Relaxed structures: MgNbVO2F8

A uniaxial stress strained MgNbVO2F8 along [100]. Positive strain is tensile. Indices refer to the conventional cell of the ordered crystal (Cm). The atoms and the rest of the lattice relaxed, so that the only stress is the imposed one.

MgNbVO2F8 (Cm), relaxed in BEEF-vdW (VASP):
{"group": "Cm", "cell": {"a": 8.901, "b": 6.64, "c": 7.856, "beta": 117.0}, "sites": [["F", "2a", 0.0476, 0.5, 0.8519], ["F", "2a", 0.1129, 0, 0.8357], ["F", "2a", 0.3801, 0.5, 0.1759], ["F", "2a", 0.4633, 0, 0.1405], ["F", "4b", 0.1668, 0.2243, 0.1643], ["F", "4b", 0.3373, 0.2907, 0.8412], ["Mg", "2a", 0.0028, 0, 0.011], ["Nb", "2a", 0.3072, 0, 0.7757], ["O", "2a", 0.215, 0, 0.5333], ["O", "2a", 0.2707, 0.5, 0.4447], ["V", "2a", 0.1922, 0.5, 0.2204]]}

MgNbVO2F8 (Cm), relaxed in LDA (Quantum ESPRESSO):
{"group": "Cm", "cell": {"a": 8.641, "b": 6.485, "c": 7.341, "beta": 118.18}, "sites": [["F", "2a", 0.0559, 0.5, 0.8648], ["F", "2a", 0.1064, 0, 0.8265], ["F", "2a", 0.384, 0.5, 0.1833], ["F", "2a", 0.4571, 0, 0.1369], ["F", "4b", 0.1678, 0.2249, 0.1645], ["F", "4b", 0.3354, 0.2924, 0.8388], ["Mg", "2a", 0.0047, 0, 0.0155], ["Nb", "2a", 0.3067, 0, 0.7745], ["O", "2a", 0.2149, 0, 0.5132], ["O", "2a", 0.2726, 0.5, 0.4592], ["V", "2a", 0.1915, 0.5, 0.2196]]}

MgNbVO2F8 (Cm), relaxed in LDA+U (SIESTA):
{"group": "Cm", "cell": {"a": 8.45, "b": 6.476, "c": 7.111, "beta": 116.75}, "sites": [["F", "2a", 0.0522, 0.5, 0.864], ["F", "2a", 0.1049, 0, 0.7941], ["F", "2a", 0.4047, 0.5, 0.1952], ["F", "2a", 0.4349, 0, 0.1322], ["F", "4b", 0.1687, 0.2074, 0.1623], ["F", "4b", 0.3284, 0.2755, 0.836], ["Mg", "2a", 0.495, 0.5, 0.9834], ["Nb", "2a", 0.1894, 0.5, 0.2313], ["O", "2a", 0.244, 0, 0.5306], ["O", "2a", 0.2679, 0.5, 0.4979], ["V", "2a", 0.3127, 0, 0.7747]]}

MgNbVO2F8 (Cm), +1.2% uniaxial strain along [100], relaxed in r2SCAN+D3(BJ) (our DFT code) (doubtful: two programs disagree under rVV10):
{"group": "Cm", "cell": {"a": 8.817, "b": 6.531, "c": 7.58, "beta": 118.11}, "sites": [["F", "2a", 0.0509, 0.5, 0.8625], ["F", "2a", 0.1098, 0, 0.8324], ["F", "2a", 0.3805, 0.5, 0.1768], ["F", "2a", 0.4622, 0, 0.1387], ["F", "4b", 0.1676, 0.2241, 0.1633], ["F", "4b", 0.3357, 0.2927, 0.8407], ["Mg", "2a", 0.004, 0, 0.0138], ["Nb", "2a", 0.3059, 0, 0.7771], ["O", "2a", 0.2137, 0, 0.5249], ["O", "2a", 0.274, 0.5, 0.4485], ["V", "2a", 0.1924, 0.5, 0.2174]]}

MgNbVO2F8 (Cm), +1.2% uniaxial strain along [100], relaxed in rVV10 (our DFT code) (doubtful: two programs disagree under rVV10):
{"group": "Cm", "cell": {"a": 8.911, "b": 6.6, "c": 7.599, "beta": 118.09}, "sites": [["F", "2a", 0.0498, 0.5, 0.8572], ["F", "2a", 0.1088, 0, 0.8303], ["F", "2a", 0.3821, 0.5, 0.1795], ["F", "2a", 0.4627, 0, 0.1412], ["F", "4b", 0.1685, 0.2234, 0.165], ["F", "4b", 0.3347, 0.2933, 0.8389], ["Mg", "2a", 0.0039, 0, 0.0135], ["Nb", "2a", 0.3056, 0, 0.775], ["O", "2a", 0.2119, 0, 0.5203], ["O", "2a", 0.2753, 0.5, 0.4544], ["V", "2a", 0.1935, 0.5, 0.2206]]}

MgNbVO2F8 (Cm), +1.2% uniaxial strain along [100], relaxed in BEEF-vdW (VASP):
{"group": "Cm", "cell": {"a": 9.007, "b": 6.634, "c": 7.855, "beta": 117.53}, "sites": [["F", "2a", 0.0433, 0.5, 0.8496], ["F", "2a", 0.1145, 0, 0.8379], ["F", "2a", 0.3782, 0.5, 0.1733], ["F", "2a", 0.4671, 0, 0.1424], ["F", "4b", 0.1674, 0.2239, 0.1644], ["F", "4b", 0.337, 0.2912, 0.8412], ["Mg", "2a", 0.0031, 0, 0.0111], ["Nb", "2a", 0.3054, 0, 0.7763], ["O", "2a", 0.2105, 0, 0.5327], ["O", "2a", 0.2752, 0.5, 0.4455], ["V", "2a", 0.194, 0.5, 0.22]]}

MgNbVO2F8 (Cm), +1.2% uniaxial strain along [100], relaxed in r2SCAN+rVV10 (our DFT code):
{"group": "Cm", "cell": {"a": 8.797, "b": 6.525, "c": 7.536, "beta": 118.12}, "sites": [["F", "2a", 0.0518, 0.5, 0.8628], ["F", "2a", 0.1087, 0, 0.8306], ["F", "2a", 0.3814, 0.5, 0.1785], ["F", "2a", 0.4614, 0, 0.1387], ["F", "4b", 0.168, 0.2241, 0.1634], ["F", "4b", 0.3353, 0.2928, 0.8404], ["Mg", "2a", 0.0041, 0, 0.0141], ["Nb", "2a", 0.3059, 0, 0.7763], ["O", "2a", 0.2141, 0, 0.5225], ["O", "2a", 0.2737, 0.5, 0.4507], ["V", "2a", 0.1924, 0.5, 0.2182]]}

MgNbVO2F8 (Cm), +1.2% uniaxial strain along [100], relaxed in HSE06+D3(BJ) (our DFT code):
{"group": "Cm", "cell": {"a": 8.816, "b": 6.521, "c": 7.602, "beta": 117.91}, "sites": [["F", "2a", 0.0487, 0.5, 0.859], ["F", "2a", 0.1117, 0, 0.8343], ["F", "2a", 0.3793, 0.5, 0.1763], ["F", "2a", 0.4638, 0, 0.1386], ["F", "4b", 0.1675, 0.2249, 0.1641], ["F", "4b", 0.3365, 0.2921, 0.8404], ["Mg", "2a", 0.004, 0, 0.014], ["Nb", "2a", 0.306, 0, 0.7772], ["O", "2a", 0.2134, 0, 0.5283], ["O", "2a", 0.2724, 0.5, 0.4452], ["V", "2a", 0.1927, 0.5, 0.2183]]}

MgNbVO2F8 (Cm), +1.2% uniaxial strain along [100], relaxed in LDA+U (SIESTA):
{"group": "Cm", "cell": {"a": 8.561, "b": 6.47, "c": 7.118, "beta": 117.56}, "sites": [["F", "2a", 0.0476, 0.5, 0.8617], ["F", "2a", 0.1072, 0, 0.7985], ["F", "2a", 0.4029, 0.5, 0.1914], ["F", "2a", 0.4399, 0, 0.1351], ["F", "4b", 0.1695, 0.2067, 0.1624], ["F", "4b", 0.3271, 0.2759, 0.836], ["Mg", "2a", 0.4946, 0.5, 0.9826], ["Nb", "2a", 0.1921, 0.5, 0.2304], ["O", "2a", 0.2368, 0, 0.5291], ["O", "2a", 0.2758, 0.5, 0.4992], ["V", "2a", 0.3101, 0, 0.7752]]}

MgNbVO2F8 (Cm), +2.4% uniaxial strain along [100], relaxed in r2SCAN+D3(BJ) (our DFT code) (doubtful: two programs disagree under rVV10):
{"group": "Cm", "cell": {"a": 8.922, "b": 6.531, "c": 7.567, "beta": 118.63}, "sites": [["F", "2a", 0.0471, 0.5, 0.8603], ["F", "2a", 0.1118, 0, 0.8348], ["F", "2a", 0.3781, 0.5, 0.1739], ["F", "2a", 0.4657, 0, 0.1407], ["F", "4b", 0.1679, 0.2239, 0.1634], ["F", "4b", 0.3359, 0.293, 0.8405], ["Mg", "2a", 0.0042, 0, 0.0142], ["Nb", "2a", 0.3044, 0, 0.7777], ["O", "2a", 0.2094, 0, 0.5237], ["O", "2a", 0.2781, 0.5, 0.4498], ["V", "2a", 0.1937, 0.5, 0.217]]}

MgNbVO2F8 (Cm), +2.4% uniaxial strain along [100], relaxed in rVV10 (our DFT code) (doubtful: two programs disagree under rVV10):
{"group": "Cm", "cell": {"a": 9.016, "b": 6.599, "c": 7.588, "beta": 118.64}, "sites": [["F", "2a", 0.0458, 0.5, 0.8548], ["F", "2a", 0.1108, 0, 0.8328], ["F", "2a", 0.3796, 0.5, 0.1765], ["F", "2a", 0.4664, 0, 0.1433], ["F", "4b", 0.1689, 0.2232, 0.1652], ["F", "4b", 0.3347, 0.2936, 0.8388], ["Mg", "2a", 0.0041, 0, 0.014], ["Nb", "2a", 0.304, 0, 0.7755], ["O", "2a", 0.2072, 0, 0.5189], ["O", "2a", 0.2799, 0.5, 0.4558], ["V", "2a", 0.1949, 0.5, 0.2203]]}

MgNbVO2F8 (Cm), +2.4% uniaxial strain along [100], relaxed in BEEF-vdW (VASP):
{"group": "Cm", "cell": {"a": 9.114, "b": 6.629, "c": 7.847, "beta": 118.01}, "sites": [["F", "2a", 0.0395, 0.5, 0.8476], ["F", "2a", 0.1162, 0, 0.8398], ["F", "2a", 0.3761, 0.5, 0.171], ["F", "2a", 0.4705, 0, 0.144], ["F", "4b", 0.1676, 0.2235, 0.1645], ["F", "4b", 0.337, 0.2916, 0.8412], ["Mg", "2a", 0.0034, 0, 0.0113], ["Nb", "2a", 0.3041, 0, 0.7769], ["O", "2a", 0.2069, 0, 0.532], ["O", "2a", 0.2788, 0.5, 0.4464], ["V", "2a", 0.1953, 0.5, 0.2196]]}

MgNbVO2F8 (Cm), +2.4% uniaxial strain along [100], relaxed in r2SCAN+rVV10 (our DFT code):
{"group": "Cm", "cell": {"a": 8.901, "b": 6.524, "c": 7.523, "beta": 118.65}, "sites": [["F", "2a", 0.0478, 0.5, 0.8604], ["F", "2a", 0.1108, 0, 0.8332], ["F", "2a", 0.379, 0.5, 0.1755], ["F", "2a", 0.465, 0, 0.1409], ["F", "4b", 0.1683, 0.2239, 0.1636], ["F", "4b", 0.3354, 0.2931, 0.8402], ["Mg", "2a", 0.0043, 0, 0.0145], ["Nb", "2a", 0.3044, 0, 0.7768], ["O", "2a", 0.2096, 0, 0.5211], ["O", "2a", 0.2779, 0.5, 0.4521], ["V", "2a", 0.1938, 0.5, 0.2179]]}

MgNbVO2F8 (Cm), +2.4% uniaxial strain along [100], relaxed in HSE06+D3(BJ) (our DFT code):
{"group": "Cm", "cell": {"a": 8.921, "b": 6.519, "c": 7.593, "beta": 118.45}, "sites": [["F", "2a", 0.0447, 0.5, 0.8566], ["F", "2a", 0.1136, 0, 0.8366], ["F", "2a", 0.377, 0.5, 0.1735], ["F", "2a", 0.4674, 0, 0.1407], ["F", "4b", 0.1679, 0.2246, 0.1642], ["F", "4b", 0.3364, 0.2924, 0.8403], ["Mg", "2a", 0.0043, 0, 0.0143], ["Nb", "2a", 0.3044, 0, 0.7777], ["O", "2a", 0.2088, 0, 0.5271], ["O", "2a", 0.2769, 0.5, 0.4464], ["V", "2a", 0.1942, 0.5, 0.218]]}

MgNbVO2F8 (Cm), +2.4% uniaxial strain along [100], relaxed in LDA+U (SIESTA):
{"group": "Cm", "cell": {"a": 8.662, "b": 6.469, "c": 7.113, "beta": 118.19}, "sites": [["F", "2a", 0.0438, 0.5, 0.8595], ["F", "2a", 0.1095, 0, 0.8021], ["F", "2a", 0.4009, 0.5, 0.1882], ["F", "2a", 0.4441, 0, 0.1378], ["F", "4b", 0.1696, 0.2065, 0.1621], ["F", "4b", 0.3263, 0.2762, 0.836], ["Mg", "2a", 0.4941, 0.5, 0.9815], ["Nb", "2a", 0.1941, 0.5, 0.2298], ["O", "2a", 0.2315, 0, 0.528], ["O", "2a", 0.2817, 0.5, 0.5007], ["V", "2a", 0.3085, 0, 0.7761]]}

MgNbVO2F8 (Cm), +3.6% uniaxial strain along [100], relaxed in r2SCAN+D3(BJ) (our DFT code) (doubtful: two programs disagree under rVV10):
{"group": "Cm", "cell": {"a": 9.026, "b": 6.531, "c": 7.551, "beta": 119.13}, "sites": [["F", "2a", 0.0433, 0.5, 0.858], ["F", "2a", 0.114, 0, 0.8372], ["F", "2a", 0.3755, 0.5, 0.1711], ["F", "2a", 0.4691, 0, 0.1428], ["F", "4b", 0.168, 0.2238, 0.1637], ["F", "4b", 0.3361, 0.2932, 0.8403], ["Mg", "2a", 0.0045, 0, 0.0146], ["Nb", "2a", 0.3031, 0, 0.7781], ["O", "2a", 0.2054, 0, 0.5222], ["O", "2a", 0.2819, 0.5, 0.4513], ["V", "2a", 0.1949, 0.5, 0.2168]]}

MgNbVO2F8 (Cm), +3.6% uniaxial strain along [100], relaxed in rVV10 (our DFT code) (doubtful: two programs disagree under rVV10):
{"group": "Cm", "cell": {"a": 9.122, "b": 6.599, "c": 7.574, "beta": 119.18}, "sites": [["F", "2a", 0.0419, 0.5, 0.8525], ["F", "2a", 0.1129, 0, 0.8352], ["F", "2a", 0.3771, 0.5, 0.1735], ["F", "2a", 0.4699, 0, 0.1455], ["F", "4b", 0.1691, 0.2231, 0.1655], ["F", "4b", 0.3349, 0.2938, 0.8386], ["Mg", "2a", 0.0044, 0, 0.0144], ["Nb", "2a", 0.3026, 0, 0.7759], ["O", "2a", 0.2029, 0, 0.5174], ["O", "2a", 0.284, 0.5, 0.4574], ["V", "2a", 0.1962, 0.5, 0.2201]]}

MgNbVO2F8 (Cm), +3.6% uniaxial strain along [100], relaxed in BEEF-vdW (VASP):
{"group": "Cm", "cell": {"a": 9.221, "b": 6.626, "c": 7.836, "beta": 118.46}, "sites": [["F", "2a", 0.0358, 0.5, 0.8455], ["F", "2a", 0.1181, 0, 0.8416], ["F", "2a", 0.3739, 0.5, 0.1689], ["F", "2a", 0.4737, 0, 0.1457], ["F", "4b", 0.1677, 0.2232, 0.1646], ["F", "4b", 0.3372, 0.292, 0.8412], ["Mg", "2a", 0.0037, 0, 0.0114], ["Nb", "2a", 0.3029, 0, 0.7774], ["O", "2a", 0.2037, 0, 0.5311], ["O", "2a", 0.282, 0.5, 0.4475], ["V", "2a", 0.1964, 0.5, 0.2193]]}

MgNbVO2F8 (Cm), +3.6% uniaxial strain along [100], relaxed in LDA (Quantum ESPRESSO):
{"group": "Cm", "cell": {"a": 8.951, "b": 6.494, "c": 7.277, "beta": 119.84}, "sites": [["F", "2a", 0.0437, 0.5, 0.8566], ["F", "2a", 0.1132, 0, 0.835], ["F", "2a", 0.3758, 0.5, 0.1732], ["F", "2a", 0.4681, 0, 0.1444], ["F", "4b", 0.1686, 0.225, 0.165], ["F", "4b", 0.336, 0.2926, 0.8382], ["Mg", "2a", 0.0057, 0, 0.0179], ["Nb", "2a", 0.3021, 0, 0.7756], ["O", "2a", 0.2005, 0, 0.507], ["O", "2a", 0.2862, 0.5, 0.465], ["V", "2a", 0.1954, 0.5, 0.2188]]}

MgNbVO2F8 (Cm), +3.6% uniaxial strain along [100], relaxed in r2SCAN+rVV10 (our DFT code):
{"group": "Cm", "cell": {"a": 9.005, "b": 6.525, "c": 7.51, "beta": 119.19}, "sites": [["F", "2a", 0.044, 0.5, 0.8581], ["F", "2a", 0.1129, 0, 0.8356], ["F", "2a", 0.3764, 0.5, 0.1725], ["F", "2a", 0.4685, 0, 0.143], ["F", "4b", 0.1685, 0.2238, 0.1639], ["F", "4b", 0.3356, 0.2933, 0.84], ["Mg", "2a", 0.0046, 0, 0.015], ["Nb", "2a", 0.3029, 0, 0.7773], ["O", "2a", 0.2052, 0, 0.5197], ["O", "2a", 0.2821, 0.5, 0.4535], ["V", "2a", 0.1951, 0.5, 0.2176]]}

MgNbVO2F8 (Cm), +3.6% uniaxial strain along [100], relaxed in HSE06+D3(BJ) (our DFT code):
{"group": "Cm", "cell": {"a": 9.025, "b": 6.518, "c": 7.578, "beta": 118.94}, "sites": [["F", "2a", 0.041, 0.5, 0.8544], ["F", "2a", 0.1157, 0, 0.8388], ["F", "2a", 0.3746, 0.5, 0.1708], ["F", "2a", 0.4707, 0, 0.1428], ["F", "4b", 0.168, 0.2244, 0.1644], ["F", "4b", 0.3367, 0.2927, 0.8401], ["Mg", "2a", 0.0045, 0, 0.0147], ["Nb", "2a", 0.3032, 0, 0.7782], ["O", "2a", 0.2051, 0, 0.5258], ["O", "2a", 0.2805, 0.5, 0.4478], ["V", "2a", 0.1954, 0.5, 0.2177]]}

MgNbVO2F8 (Cm), +3.6% uniaxial strain along [100], relaxed in LDA+U (SIESTA):
{"group": "Cm", "cell": {"a": 8.763, "b": 6.468, "c": 7.109, "beta": 118.82}, "sites": [["F", "2a", 0.0514, 0.5, 0.8592], ["F", "2a", 0.1014, 0, 0.8155], ["F", "2a", 0.3878, 0.5, 0.1938], ["F", "2a", 0.4601, 0, 0.1428], ["F", "4b", 0.1744, 0.2236, 0.1642], ["F", "4b", 0.3305, 0.2938, 0.8378], ["Mg", "2a", 0.0064, 0, 0.0197], ["Nb", "2a", 0.3039, 0, 0.7704], ["O", "2a", 0.2122, 0, 0.4975], ["O", "2a", 0.2739, 0.5, 0.4735], ["V", "2a", 0.1931, 0.5, 0.2236]]}

MgNbVO2F8 (Cm), +3.6% uniaxial strain along [100], other dimensions held, relaxed in r2SCAN+D3(BJ) (our DFT code) (doubtful: two programs disagree under rVV10):
{"group": "Cm", "cell": {"a": 9.026, "b": 6.534, "c": 7.648, "beta": 118.42}, "sites": [["F", "2a", 0.0449, 0.5, 0.8605], ["F", "2a", 0.1157, 0, 0.8395], ["F", "2a", 0.3744, 0.5, 0.1693], ["F", "2a", 0.4676, 0, 0.14], ["F", "4b", 0.1661, 0.2236, 0.1615], ["F", "4b", 0.338, 0.2932, 0.8426], ["Mg", "2a", 0.0041, 0, 0.0138], ["Nb", "2a", 0.3055, 0, 0.7812], ["O", "2a", 0.2105, 0, 0.5303], ["O", "2a", 0.2765, 0.5, 0.4435], ["V", "2a", 0.1926, 0.5, 0.2136]]}

MgNbVO2F8 (Cm), +3.6% uniaxial strain along [100], other dimensions held, relaxed in rVV10 (our DFT code) (doubtful: two programs disagree under rVV10):
{"group": "Cm", "cell": {"a": 9.122, "b": 6.602, "c": 7.664, "beta": 118.35}, "sites": [["F", "2a", 0.0436, 0.5, 0.8547], ["F", "2a", 0.1149, 0, 0.8376], ["F", "2a", 0.376, 0.5, 0.1721], ["F", "2a", 0.4682, 0, 0.1426], ["F", "4b", 0.1669, 0.2229, 0.1633], ["F", "4b", 0.337, 0.2937, 0.8409], ["Mg", "2a", 0.004, 0, 0.0135], ["Nb", "2a", 0.3052, 0, 0.7789], ["O", "2a", 0.2087, 0, 0.5255], ["O", "2a", 0.2778, 0.5, 0.4496], ["V", "2a", 0.1937, 0.5, 0.217]]}

MgNbVO2F8 (Cm), +3.6% uniaxial strain along [100], other dimensions held, relaxed in BEEF-vdW (VASP):
{"group": "Cm", "cell": {"a": 9.221, "b": 6.64, "c": 7.913, "beta": 117.79}, "sites": [["F", "2a", 0.037, 0.5, 0.8463], ["F", "2a", 0.12, 0, 0.8441], ["F", "2a", 0.3728, 0.5, 0.1675], ["F", "2a", 0.4725, 0, 0.1434], ["F", "4b", 0.1659, 0.2236, 0.1628], ["F", "4b", 0.3392, 0.2915, 0.8432], ["Mg", "2a", 0.0035, 0, 0.0109], ["Nb", "2a", 0.3051, 0, 0.7798], ["O", "2a", 0.2076, 0, 0.5373], ["O", "2a", 0.2771, 0.5, 0.4416], ["V", "2a", 0.1943, 0.5, 0.217]]}

MgNbVO2F8 (Cm), +3.6% uniaxial strain along [100], other dimensions held, relaxed in r2SCAN+rVV10 (our DFT code):
{"group": "Cm", "cell": {"a": 9.005, "b": 6.526, "c": 7.605, "beta": 118.45}, "sites": [["F", "2a", 0.0456, 0.5, 0.8605], ["F", "2a", 0.1146, 0, 0.8379], ["F", "2a", 0.3754, 0.5, 0.1708], ["F", "2a", 0.467, 0, 0.1402], ["F", "4b", 0.1665, 0.2236, 0.1618], ["F", "4b", 0.3374, 0.2933, 0.8422], ["Mg", "2a", 0.0042, 0, 0.0141], ["Nb", "2a", 0.3053, 0, 0.7803], ["O", "2a", 0.2105, 0, 0.5277], ["O", "2a", 0.2766, 0.5, 0.4459], ["V", "2a", 0.1928, 0.5, 0.2145]]}

MgNbVO2F8 (Cm), +3.6% uniaxial strain along [100], other dimensions held, relaxed in HSE06+D3(BJ) (our DFT code):
{"group": "Cm", "cell": {"a": 9.025, "b": 6.525, "c": 7.668, "beta": 118.22}, "sites": [["F", "2a", 0.0425, 0.5, 0.8565], ["F", "2a", 0.1175, 0, 0.8412], ["F", "2a", 0.3734, 0.5, 0.1692], ["F", "2a", 0.4693, 0, 0.1401], ["F", "4b", 0.166, 0.2244, 0.1623], ["F", "4b", 0.3386, 0.2925, 0.8424], ["Mg", "2a", 0.0042, 0, 0.0139], ["Nb", "2a", 0.3056, 0, 0.7811], ["O", "2a", 0.2101, 0, 0.5334], ["O", "2a", 0.2751, 0.5, 0.4405], ["V", "2a", 0.1931, 0.5, 0.2147]]}

MgNbVO2F8 (Cm), +3.6% uniaxial strain along [100], other dimensions held, relaxed in LDA+U (SIESTA):
{"group": "Cm", "cell": {"a": 8.764, "b": 6.475, "c": 7.165, "beta": 117.72}, "sites": [["F", "2a", 0.0416, 0.5, 0.8594], ["F", "2a", 0.1137, 0, 0.8074], ["F", "2a", 0.3962, 0.5, 0.1828], ["F", "2a", 0.4463, 0, 0.1384], ["F", "4b", 0.1669, 0.2062, 0.1608], ["F", "4b", 0.3286, 0.2765, 0.8372], ["Mg", "2a", 0.4945, 0.5, 0.982], ["Nb", "2a", 0.1926, 0.5, 0.2267], ["O", "2a", 0.2332, 0, 0.5334], ["O", "2a", 0.2809, 0.5, 0.495], ["V", "2a", 0.3099, 0, 0.7789]]}
